Relaxed structures from a DFT study of the fcc Rh(111) / 4 atomic planes of hcp Ti(0001) / fcc Rh(111) junction

They can include metastable forms and reference structures, such as a clean host or a free molecule. Learned potentials proposed many of the starting structures, and made any amorphous part.

The stack (Rh157Ti52), relaxed in r2SCAN under constraints:
209
Lattice="10.6948 0 0 -5.3474 9.262 0 0 0 42" pbc="T T F"
Rh 0 1.544 6.5
Rh 2.674 1.544 6.5
Rh 5.347 1.544 6.5
Rh 8.021 1.544 6.5
Rh -1.337 3.859 6.5
Rh 1.337 3.859 6.5
Rh 4.011 3.859 6.5
Rh 6.684 3.859 6.5
Rh -2.674 6.175 6.5
Rh 0 6.175 6.5
Rh 2.674 6.175 6.5
Rh 5.347 6.175 6.5
Rh -4.011 8.49 6.5
Rh -1.337 8.49 6.5
Rh 1.337 8.49 6.5
Rh 4.011 8.49 6.5
Rh 1.337 0.772 8.7
Rh 4.011 0.772 8.7
Rh 6.684 0.772 8.7
Rh 9.358 0.772 8.7
Rh 0 3.087 8.7
Rh 2.674 3.087 8.7
Rh 5.347 3.087 8.7
Rh 8.021 3.087 8.7
Rh -1.337 5.403 8.7
Rh 1.337 5.403 8.7
Rh 4.011 5.403 8.7
Rh 6.684 5.403 8.7
Rh -2.674 7.718 8.7
Rh 0 7.718 8.7
Rh 2.674 7.718 8.7
Rh 5.347 7.718 8.7
Rh 1.332 2.31 10.843
Rh -0.004 4.637 10.842
Rh 2.678 4.63 10.842
Rh 2.666 0 10.879
Rh 5.344 0.004 10.895
Rh 4.014 2.313 10.874
Rh 6.687 2.315 10.894
Rh 9.352 2.313 10.874
Rh -2.673 4.636 10.877
Rh 5.356 4.628 10.866
Rh 4.01 6.942 10.878
Rh 6.681 6.946 10.883
Rh -1.343 6.957 10.865
Rh 1.333 6.952 10.874
Rh 2.669 9.259 10.893
Rh 5.338 9.254 10.866
Rh -0.019 1.52 13.015
Rh 2.659 1.544 13.04
Rh -1.328 3.875 13.037
Rh 1.336 3.859 12.989
Rh 4.041 3.854 13.014
Rh -0.016 6.204 13.016
Rh 2.678 6.161 13.036
Rh 5.342 1.55 13.128
Rh 8.03 1.548 13.13
Rh 6.714 3.861 13.114
Rh 5.356 6.15 13.089
Rh -2.661 6.198 13.088
Rh -4.04 8.492 13.089
Rh -1.355 8.517 13.115
Rh 1.334 8.483 13.128
Rh 3.994 8.464 13.113
Rh 1.224 2.318 15.237
Rh 2.744 4.533 15.237
Rh 0.079 4.734 15.237
Rh 9.533 0.709 15.345
Rh 5.318 3.265 15.347
Rh -0.144 7.598 15.346
Rh 6.688 0.776 15.419
Rh 3.868 0.96 15.379
Rh 8.279 3.13 15.381
Rh 6.885 5.438 15.358
Rh 2.579 7.485 15.378
Rh 5.275 7.523 15.361
Rh -2.81 7.879 15.361
Ti 0.85 0.393 16.703
Ti 4.581 5.163 16.712
Ti -1.432 6.009 16.682
Ti 2.723 2.69 17.059
Ti -0.364 3.245 17.06
Ti 1.653 5.643 17.064
Ti 8.279 1.27 17.367
Ti 5.458 1.906 17.374
Ti 7.288 4.024 17.376
Ti 3.851 7.886 17.373
Ti 0.969 8.413 17.36
Ti -1.783 8.93 17.38
Ti 6.68 6.944 17.461
Ti 2.167 1.031 19.406
Ti -1.529 4.56 19.403
Ti 3.376 5.998 19.405
Ti -0.647 1.686 19.475
Ti 4.209 3.233 19.473
Ti 1.338 3.861 19.472
Ti 0.444 6.673 19.476
Ti 5.041 0.311 19.628
Ti 7.112 2.428 19.627
Ti 6.164 5.301 19.594
Ti -2.331 7.318 19.594
Ti 5.519 8.222 19.591
Ti 2.553 8.84 19.624
Ti 0.512 0.623 21.801
Ti 2.585 2.643 21.794
Ti -0.341 3.393 21.792
Ti 4.554 4.766 21.799
Ti 1.772 5.551 21.791
Ti -1.054 6.196 21.797
Ti 8.381 1.271 21.868
Ti 5.408 1.995 21.868
Ti 7.523 4.167 21.857
Ti -4.009 6.952 21.93
Ti 3.861 7.62 21.859
Ti 0.926 8.322 21.869
Ti -2.013 9.057 21.858
Ti 5.086 0.248 24.077
Ti 2.256 0.992 24.124
Ti 7.032 2.427 24.076
Ti 1.337 3.863 24.098
Ti -1.601 4.509 24.127
Ti 6.132 5.263 24.136
Ti 3.36 6.084 24.124
Ti -2.276 7.309 24.141
Ti 5.504 8.271 24.144
Ti 2.598 8.917 24.079
Ti -0.707 1.793 24.155
Ti 4.16 3.124 24.154
Ti 0.567 6.674 24.153
Rh 6.694 0.792 26.119
Rh 9.318 0.723 26.206
Rh 1.247 0.781 26.231
Rh 4.003 0.838 26.18
Rh -0.004 3.148 26.197
Rh 2.657 3.077 26.196
Rh 5.445 3.101 26.201
Rh 8.078 3.104 26.179
Rh 4.086 5.345 26.229
Rh 1.39 5.415 26.196
Rh -1.285 5.518 26.23
Rh 2.662 7.698 26.182
Rh -0.023 7.817 26.2
Rh 6.775 5.435 26.319
Rh 5.33 7.672 26.338
Rh -2.706 7.808 26.325
Rh -0.014 1.585 28.504
Rh 2.65 1.566 28.493
Rh 5.354 1.567 28.474
Rh 8.032 1.569 28.475
Rh -1.31 3.91 28.493
Rh 1.346 3.88 28.505
Rh 4.014 3.852 28.502
Rh 6.715 3.878 28.504
Rh -2.638 6.22 28.537
Rh 0.038 6.205 28.503
Rh 2.699 6.165 28.495
Rh 5.365 6.162 28.54
Rh -4.033 8.522 28.541
Rh -1.332 8.532 28.507
Rh 1.349 8.507 28.474
Rh 4.005 8.496 28.511
Rh -0.003 0.024 30.707
Rh 2.677 0.024 30.708
Rh 5.359 0.024 30.692
Rh 8.026 0.021 30.693
Rh -1.335 2.342 30.696
Rh 1.339 2.337 30.7
Rh 4.019 2.328 30.696
Rh 6.695 2.333 30.692
Rh 2.686 4.644 30.701
Rh 5.361 4.639 30.706
Rh -2.659 4.656 30.707
Rh 0.013 4.658 30.7
Rh -4.001 6.967 30.716
Rh -1.319 6.977 30.706
Rh 1.355 6.97 30.696
Rh 4.021 6.959 30.709
Rh 1.348 0.793 32.872
Rh 4.022 0.793 32.872
Rh 6.695 0.793 32.872
Rh 9.369 0.793 32.872
Rh 0.011 3.108 32.872
Rh 2.685 3.108 32.872
Rh 5.359 3.108 32.872
Rh 8.032 3.108 32.872
Rh -1.326 5.424 32.872
Rh 1.348 5.424 32.872
Rh 4.022 5.424 32.872
Rh 6.695 5.424 32.872
Rh -2.663 7.739 32.872
Rh 0.011 7.739 32.872
Rh 2.685 7.739 32.872
Rh 5.359 7.739 32.872
Rh 0.011 1.565 35.073
Rh 2.685 1.565 35.073
Rh 5.359 1.565 35.073
Rh 8.032 1.565 35.073
Rh -1.326 3.88 35.073
Rh 1.348 3.88 35.073
Rh 4.022 3.88 35.073
Rh 6.695 3.88 35.073
Rh -2.663 6.196 35.073
Rh 0.011 6.196 35.073
Rh 2.685 6.196 35.073
Rh 5.359 6.196 35.073
Rh -3.999 8.511 35.073
Rh -1.326 8.511 35.073
Rh 1.348 8.511 35.073
Rh 4.022 8.511 35.073

The stack (Rh154Ti52), relaxed in r2SCAN under constraints:
206
Lattice="10.6948 0 0 -5.3474 9.262 0 0 0 42" pbc="T T F"
Rh 0 1.544 6.5
Rh 2.674 1.544 6.5
Rh 5.347 1.544 6.5
Rh 8.021 1.544 6.5
Rh -1.337 3.859 6.5
Rh 1.337 3.859 6.5
Rh 4.011 3.859 6.5
Rh 6.684 3.859 6.5
Rh -2.674 6.175 6.5
Rh 0 6.175 6.5
Rh 2.674 6.175 6.5
Rh 5.347 6.175 6.5
Rh -4.011 8.49 6.5
Rh -1.337 8.49 6.5
Rh 1.337 8.49 6.5
Rh 4.011 8.49 6.5
Rh 1.337 0.772 8.7
Rh 4.011 0.772 8.7
Rh 6.684 0.772 8.7
Rh 9.358 0.772 8.7
Rh 0 3.087 8.7
Rh 2.674 3.087 8.7
Rh 5.347 3.087 8.7
Rh 8.021 3.087 8.7
Rh -1.337 5.403 8.7
Rh 1.337 5.403 8.7
Rh 4.011 5.403 8.7
Rh 6.684 5.403 8.7
Rh -2.674 7.718 8.7
Rh 0 7.718 8.7
Rh 2.674 7.718 8.7
Rh 5.347 7.718 8.7
Rh 1.332 2.31 10.844
Rh -0.004 4.637 10.842
Rh 2.679 4.631 10.844
Rh 2.666 0.001 10.881
Rh 5.343 0.004 10.893
Rh 4.012 2.314 10.876
Rh 6.686 2.315 10.893
Rh 9.352 2.312 10.873
Rh -2.674 4.635 10.877
Rh 5.355 4.629 10.865
Rh 4.01 6.942 10.878
Rh 6.682 6.946 10.882
Rh -1.343 6.956 10.864
Rh 1.334 6.951 10.874
Rh 2.668 9.259 10.892
Rh 5.339 9.253 10.864
Rh -0.02 1.52 13.011
Rh 2.66 1.545 13.049
Rh -1.33 3.873 13.033
Rh 1.336 3.857 12.988
Rh 4.044 3.856 13.019
Rh -0.014 6.202 13.015
Rh 2.679 6.162 13.043
Rh 8.029 1.548 13.129
Rh 5.343 1.552 13.127
Rh 6.714 3.862 13.114
Rh -2.659 6.198 13.089
Rh 5.358 6.152 13.088
Rh -4.04 8.492 13.09
Rh -1.355 8.516 13.116
Rh 1.333 8.484 13.124
Rh 3.994 8.466 13.112
Rh 1.194 2.306 15.242
Rh 2.732 4.505 15.232
Rh 0.065 4.718 15.232
Rh 9.538 0.712 15.345
Rh -0.144 7.589 15.342
Rh 6.675 0.776 15.417
Rh 3.887 0.945 15.383
Rh 8.266 3.133 15.379
Rh 5.331 3.249 15.356
Rh 6.876 5.433 15.351
Rh 2.578 7.515 15.371
Rh 5.268 7.525 15.363
Rh -2.81 7.877 15.364
Ti 0.847 0.387 16.718
Ti 4.572 5.16 16.703
Ti -1.448 5.993 16.664
Ti 2.746 2.657 17.008
Ti 1.655 5.676 17.01
Ti -0.406 3.24 17.061
Ti 8.264 1.263 17.343
Ti 5.445 1.904 17.42
Ti 7.271 4.02 17.388
Ti 3.846 7.88 17.387
Ti 0.962 8.427 17.361
Ti -1.789 8.923 17.39
Ti 6.658 6.943 17.451
Ti 2.177 1.051 19.433
Ti 4.131 3.279 19.441
Ti -1.51 4.579 19.381
Ti 3.311 6.034 19.381
Ti 0.383 6.682 19.38
Ti 1.278 3.813 19.534
Ti 6.11 5.346 19.544
Ti -0.719 1.707 19.554
Ti 7.142 2.362 19.631
Ti -2.419 7.352 19.635
Ti 2.561 8.845 19.649
Ti 4.981 0.247 19.655
Ti 5.484 8.19 19.65
Ti 5.341 2.044 21.721
Ti 7.502 4.16 21.697
Ti 4.575 4.825 21.703
Ti 1.651 5.479 21.702
Ti -1.14 6.317 21.718
Ti 0.51 0.594 21.819
Ti 2.507 2.701 21.798
Ti 1.025 8.324 21.808
Ti 8.353 1.128 21.911
Ti -0.389 3.356 21.919
Ti -3.943 6.987 21.972
Ti 3.824 7.635 21.972
Ti -2.048 9.09 21.971
Ti 7.039 2.503 23.932
Ti 0.477 6.725 23.902
Ti 5.212 0.387 23.965
Ti 4.219 3.144 24.009
Ti -1.771 4.746 23.962
Ti 6.174 5.243 23.99
Ti 3.29 5.788 23.965
Ti 2.195 1.167 24.292
Ti -0.957 1.75 24.344
Ti 5.481 7.993 24.342
Ti 0.94 4.02 24.636
Ti 2.564 8.508 24.649
Ti -2.112 7.676 24.687
Rh 5.809 3.631 25.935
Rh 7.154 1.158 25.996
Rh 4.218 1.275 25.973
Rh 8.598 3.461 25.969
Rh 2.946 3.695 26.007
Rh -0.748 5.793 25.988
Rh -3.415 6.079 26.009
Rh 1.869 6.144 25.989
Rh 4.558 6.154 25.981
Rh 0.26 8.236 26.001
Rh 0.596 2.1 26.11
Rh -3.622 8.95 26.12
Rh 4.405 9.163 26.12
Rh 5.771 0.545 28.238
Rh 4.456 2.859 28.223
Rh 7.142 2.855 28.225
Rh -2.203 5.153 28.236
Rh 3.143 5.203 28.24
Rh 5.805 5.185 28.228
Rh 3.12 0.534 28.319
Rh 8.44 0.551 28.334
Rh -0.871 2.862 28.304
Rh 1.809 2.887 28.341
Rh 0.482 5.177 28.262
Rh -3.544 7.467 28.337
Rh -0.898 7.471 28.263
Rh 1.78 7.517 28.264
Rh 4.458 7.506 28.309
Rh 0.453 0.549 28.364
Rh 0.458 2.097 30.508
Rh 3.133 2.095 30.479
Rh 5.798 2.092 30.459
Rh 8.472 2.093 30.476
Rh -0.877 4.406 30.471
Rh 1.798 4.415 30.487
Rh 4.469 4.41 30.459
Rh 7.142 4.403 30.458
Rh -2.215 6.713 30.487
Rh 0.455 6.723 30.47
Rh 3.127 6.727 30.473
Rh 5.804 6.718 30.477
Rh -3.554 9.032 30.51
Rh -0.884 9.034 30.475
Rh 1.782 9.04 30.487
Rh 4.458 9.038 30.508
Rh 1.79 1.32 32.651
Rh 4.463 1.32 32.651
Rh 7.137 1.32 32.651
Rh 9.811 1.32 32.651
Rh 0.453 3.635 32.651
Rh 3.127 3.635 32.651
Rh 5.8 3.635 32.651
Rh 8.474 3.635 32.651
Rh -0.884 5.951 32.651
Rh 1.79 5.951 32.651
Rh 4.463 5.951 32.651
Rh 7.137 5.951 32.651
Rh -2.221 8.266 32.651
Rh 0.453 8.266 32.651
Rh 3.127 8.266 32.651
Rh 5.8 8.266 32.651
Rh 0.453 0.548 34.852
Rh 3.127 0.548 34.852
Rh 5.8 0.548 34.852
Rh 8.474 0.548 34.852
Rh -0.884 2.863 34.852
Rh 1.79 2.863 34.852
Rh 4.463 2.863 34.852
Rh 7.137 2.863 34.852
Rh -2.221 5.179 34.852
Rh 0.453 5.179 34.852
Rh 3.127 5.179 34.852
Rh 5.8 5.179 34.852
Rh -3.558 7.494 34.852
Rh -0.884 7.494 34.852
Rh 1.79 7.494 34.852
Rh 4.463 7.494 34.852

One of the parted halves (Rh80Ti52), relaxed in r2SCAN with the first 32 atoms held:
132
Lattice="10.6948 0 0 -5.3474 9.262 0 0 0 42" pbc="T T F"
Rh 0 1.544 6.5
Rh 2.674 1.544 6.5
Rh 5.347 1.544 6.5
Rh 8.021 1.544 6.5
Rh -1.337 3.859 6.5
Rh 1.337 3.859 6.5
Rh 4.011 3.859 6.5
Rh 6.684 3.859 6.5
Rh -2.674 6.175 6.5
Rh 0 6.175 6.5
Rh 2.674 6.175 6.5
Rh 5.347 6.175 6.5
Rh -4.011 8.49 6.5
Rh -1.337 8.49 6.5
Rh 1.337 8.49 6.5
Rh 4.011 8.49 6.5
Rh 1.337 0.772 8.7
Rh 4.011 0.772 8.7
Rh 6.684 0.772 8.7
Rh 9.358 0.772 8.7
Rh 0 3.087 8.7
Rh 2.674 3.087 8.7
Rh 5.347 3.087 8.7
Rh 8.021 3.087 8.7
Rh -1.337 5.403 8.7
Rh 1.337 5.403 8.7
Rh 4.011 5.403 8.7
Rh 6.684 5.403 8.7
Rh -2.674 7.718 8.7
Rh 0 7.718 8.7
Rh 2.674 7.718 8.7
Rh 5.347 7.718 8.7
Rh -0.002 0.005 10.86
Rh 2.68 0.006 10.874
Rh 1.33 2.313 10.873
Rh 4.008 2.315 10.878
Rh 6.672 2.32 10.876
Rh 9.343 2.318 10.869
Rh -0.005 4.625 10.874
Rh 2.672 4.62 10.874
Rh 5.347 4.636 10.873
Rh 8.016 4.637 10.874
Rh -1.332 6.947 10.874
Rh 1.339 6.934 10.868
Rh 4.013 6.942 10.861
Rh -4.003 6.956 10.868
Rh 0.002 9.258 10.874
Rh 2.666 9.26 10.861
Rh 4.007 8.49 13.022
Rh 5.341 1.536 13.086
Rh -0.036 1.554 13.058
Rh 2.666 1.554 13.085
Rh 7.986 1.557 13.058
Rh 1.314 3.847 13.084
Rh -1.359 3.869 13.081
Rh 4.019 3.86 13.086
Rh 6.683 3.885 13.085
Rh 2.676 6.139 13.055
Rh -2.656 6.19 13.079
Rh 0.002 6.153 13.08
Rh 5.37 6.199 13.055
Rh -3.985 8.515 13.054
Rh -1.317 8.48 13.085
Rh 1.343 8.457 13.059
Rh 5.37 7.805 15.241
Rh 6.63 0.703 15.343
Rh 9.267 0.745 15.258
Rh 1.299 0.853 15.343
Rh 4.104 5.393 15.339
Rh 2.739 7.651 15.254
Rh 3.997 0.805 15.385
Rh -0.091 3.06 15.374
Rh 2.707 3.085 15.383
Rh 5.332 3.063 15.385
Rh 7.938 3.091 15.379
Rh 1.379 5.33 15.379
Rh -1.334 5.408 15.407
Rh 6.709 5.5 15.372
Rh 0.069 7.659 15.377
Rh -2.634 7.8 15.378
Ti 9.929 0.953 17.435
Ti 6.983 1.69 17.445
Ti 1.202 3.102 17.419
Ti 6.082 4.4 17.421
Ti 3.096 5.236 17.443
Ti 5.208 7.188 17.432
Ti 2.281 8.159 17.433
Ti -0.572 8.784 17.424
Ti 1.984 0.104 17.452
Ti 4.022 2.342 17.505
Ti -1.661 3.783 17.453
Ti 0.264 5.966 17.455
Ti -2.587 6.537 17.454
Ti 3.587 0.665 19.741
Ti 0.769 1.428 19.728
Ti 8.566 2.079 19.704
Ti 5.694 2.806 19.74
Ti 2.783 3.559 19.737
Ti -0.067 4.247 19.699
Ti 7.712 4.932 19.701
Ti 4.853 5.614 19.724
Ti 1.977 6.413 19.704
Ti -0.934 7.113 19.702
Ti -3.828 7.801 19.704
Ti 4.02 8.519 19.675
Ti 1.092 9.247 19.728
Ti 1.961 0.2 22.118
Ti 9.806 0.909 22.094
Ti 6.904 1.628 22.118
Ti 4.021 2.342 22.114
Ti 1.145 3.039 22.122
Ti -1.739 3.761 22.093
Ti 6.063 4.481 22.123
Ti 3.195 5.194 22.116
Ti 0.322 5.905 22.094
Ti -2.565 6.618 22.095
Ti 5.235 7.308 22.09
Ti 2.367 8.067 22.093
Ti -0.495 8.763 22.123
Ti 8.564 2.097 24.23
Ti -0.097 4.249 24.233
Ti 7.734 4.949 24.235
Ti 1.96 6.396 24.23
Ti -0.923 7.081 24.235
Ti -3.813 7.789 24.229
Ti 4.021 8.513 24.226
Ti 3.601 0.685 24.253
Ti 0.729 1.389 24.268
Ti 5.664 2.805 24.254
Ti 2.796 3.531 24.252
Ti 4.841 5.667 24.264
Ti 1.142 9.226 24.266

One of the parted halves (Rh80Ti52, net moment 11.5 μB), relaxed in r2SCAN with the first 32 atoms held:
132
Lattice="10.6948 0 0 -5.3474 9.262 0 0 0 42" pbc="T T F"
Rh 0 1.544 6.5
Rh 2.674 1.544 6.5
Rh 5.347 1.544 6.5
Rh 8.021 1.544 6.5
Rh -1.337 3.859 6.5
Rh 1.337 3.859 6.5
Rh 4.011 3.859 6.5
Rh 6.684 3.859 6.5
Rh -2.674 6.175 6.5
Rh 0 6.175 6.5
Rh 2.674 6.175 6.5
Rh 5.347 6.175 6.5
Rh -4.011 8.49 6.5
Rh -1.337 8.49 6.5
Rh 1.337 8.49 6.5
Rh 4.011 8.49 6.5
Rh 1.337 0.772 8.7
Rh 4.011 0.772 8.7
Rh 6.684 0.772 8.7
Rh 9.358 0.772 8.7
Rh 0 3.087 8.7
Rh 2.674 3.087 8.7
Rh 5.347 3.087 8.7
Rh 8.021 3.087 8.7
Rh -1.337 5.403 8.7
Rh 1.337 5.403 8.7
Rh 4.011 5.403 8.7
Rh 6.684 5.403 8.7
Rh -2.674 7.718 8.7
Rh 0 7.718 8.7
Rh 2.674 7.718 8.7
Rh 5.347 7.718 8.7
Rh -0.002 0.005 10.861
Rh 2.68 0.006 10.875
Rh 1.33 2.313 10.873
Rh 4.008 2.315 10.879
Rh 6.672 2.32 10.877
Rh 9.343 2.318 10.87
Rh -0.005 4.625 10.874
Rh 2.672 4.62 10.875
Rh 5.347 4.636 10.873
Rh 8.016 4.637 10.875
Rh -1.332 6.947 10.875
Rh 1.339 6.934 10.869
Rh 4.013 6.942 10.861
Rh -4.003 6.956 10.868
Rh 0.002 9.258 10.874
Rh 2.666 9.26 10.862
Rh 4.006 8.49 13.021
Rh 5.341 1.537 13.087
Rh -0.036 1.554 13.059
Rh 2.666 1.555 13.086
Rh 7.987 1.557 13.059
Rh 1.314 3.847 13.084
Rh -1.359 3.87 13.081
Rh 4.018 3.86 13.086
Rh 6.683 3.885 13.085
Rh 2.676 6.139 13.055
Rh -2.655 6.19 13.079
Rh 0.002 6.153 13.081
Rh 5.37 6.199 13.055
Rh -3.985 8.515 13.054
Rh -1.317 8.48 13.086
Rh 1.342 8.457 13.06
Rh 5.37 7.805 15.238
Rh 6.63 0.703 15.345
Rh 9.267 0.745 15.258
Rh 1.299 0.853 15.345
Rh 4.105 5.393 15.339
Rh 2.739 7.65 15.254
Rh 3.998 0.805 15.384
Rh -0.091 3.06 15.375
Rh 2.708 3.086 15.383
Rh 5.333 3.063 15.385
Rh 7.938 3.09 15.38
Rh 1.379 5.33 15.378
Rh -1.335 5.409 15.405
Rh 6.709 5.5 15.372
Rh 0.068 7.66 15.378
Rh -2.636 7.801 15.378
Ti 9.929 0.956 17.436
Ti 6.984 1.694 17.448
Ti 1.204 3.102 17.423
Ti 6.081 4.403 17.424
Ti 3.095 5.237 17.444
Ti 5.208 7.192 17.432
Ti 2.282 8.161 17.435
Ti -0.571 8.788 17.428
Ti 1.987 0.106 17.454
Ti 4.022 2.344 17.504
Ti -1.658 3.785 17.453
Ti 0.264 5.969 17.453
Ti -2.585 6.537 17.451
Ti 3.59 0.675 19.738
Ti 0.767 1.429 19.725
Ti 8.569 2.086 19.7
Ti 5.69 2.807 19.737
Ti 2.789 3.559 19.736
Ti -0.065 4.253 19.695
Ti 7.716 4.935 19.697
Ti 4.853 5.622 19.721
Ti 1.973 6.416 19.7
Ti -0.934 7.114 19.698
Ti -3.824 7.8 19.7
Ti 4.023 8.522 19.671
Ti 1.097 9.25 19.726
Ti 1.963 0.206 22.13
Ti 9.804 0.916 22.113
Ti 6.905 1.635 22.131
Ti 4.025 2.347 22.141
Ti 1.146 3.043 22.134
Ti -1.737 3.769 22.112
Ti 6.064 4.488 22.134
Ti 3.199 5.202 22.129
Ti 0.327 5.908 22.113
Ti -2.562 6.625 22.114
Ti 5.243 7.315 22.109
Ti 2.369 8.068 22.111
Ti -0.49 8.767 22.136
Ti 3.602 0.68 24.308
Ti 0.734 1.393 24.315
Ti 8.562 2.103 24.288
Ti 5.676 2.816 24.311
Ti 2.789 3.545 24.306
Ti -0.09 4.251 24.289
Ti 7.728 4.955 24.289
Ti 4.842 5.672 24.314
Ti 1.964 6.4 24.289
Ti -0.918 7.092 24.289
Ti -3.805 7.801 24.288
Ti 4.023 8.519 24.283
Ti 1.146 9.238 24.314

One of the parted halves (Rh80), relaxed in r2SCAN with the first 32 atoms held:
80
Lattice="10.6948 0 0 -5.3474 9.262 0 0 0 42" pbc="T T F"
Rh 0.438 1.653 33.076
Rh 3.112 1.653 33.076
Rh 5.786 1.653 33.076
Rh 8.459 1.653 33.076
Rh -0.899 3.969 33.076
Rh 1.775 3.969 33.076
Rh 4.449 3.969 33.076
Rh 7.123 3.969 33.076
Rh -2.235 6.284 33.076
Rh 0.438 6.284 33.076
Rh 3.112 6.284 33.076
Rh 5.786 6.284 33.076
Rh -3.572 8.6 33.076
Rh -0.899 8.6 33.076
Rh 1.775 8.6 33.076
Rh 4.449 8.6 33.076
Rh 1.775 0.881 35.276
Rh 4.449 0.881 35.276
Rh 7.123 0.881 35.276
Rh 9.796 0.881 35.276
Rh 0.438 3.197 35.276
Rh 3.112 3.197 35.276
Rh 5.786 3.197 35.276
Rh 8.459 3.197 35.276
Rh -0.899 5.512 35.276
Rh 1.775 5.512 35.276
Rh 4.449 5.512 35.276
Rh 7.123 5.512 35.276
Rh -2.235 7.828 35.276
Rh 0.438 7.828 35.276
Rh 3.112 7.828 35.276
Rh 5.786 7.828 35.276
Rh 0.437 1.654 26.529
Rh 3.11 1.654 26.529
Rh 5.784 1.654 26.529
Rh 8.457 1.654 26.528
Rh -0.9 3.969 26.529
Rh 1.772 3.969 26.528
Rh 4.447 3.969 26.528
Rh 7.12 3.969 26.529
Rh -2.238 6.285 26.529
Rh 0.437 6.285 26.528
Rh 3.109 6.285 26.528
Rh 5.784 6.285 26.528
Rh -3.574 8.6 26.53
Rh -0.901 8.6 26.528
Rh 1.773 8.6 26.528
Rh 4.447 8.599 26.529
Rh 1.776 0.881 28.688
Rh 4.45 0.881 28.689
Rh 7.123 0.881 28.689
Rh 9.797 0.881 28.69
Rh 0.439 3.197 28.69
Rh 3.113 3.196 28.689
Rh 5.786 3.197 28.69
Rh 8.46 3.196 28.688
Rh -0.898 5.512 28.689
Rh 1.776 5.512 28.689
Rh 4.45 5.512 28.69
Rh 7.123 5.512 28.69
Rh -2.234 7.828 28.69
Rh 0.439 7.828 28.69
Rh 3.113 7.827 28.688
Rh 5.786 7.827 28.689
Rh 0.438 0.109 30.885
Rh 3.112 0.109 30.885
Rh 5.786 0.109 30.885
Rh 8.46 0.109 30.885
Rh -0.898 2.425 30.885
Rh 1.775 2.425 30.885
Rh 4.449 2.425 30.886
Rh 7.122 2.425 30.885
Rh -2.235 4.741 30.885
Rh 0.439 4.74 30.885
Rh 3.112 4.74 30.885
Rh 5.786 4.74 30.885
Rh -3.572 7.056 30.885
Rh -0.898 7.056 30.885
Rh 1.775 7.056 30.885
Rh 4.449 7.056 30.885
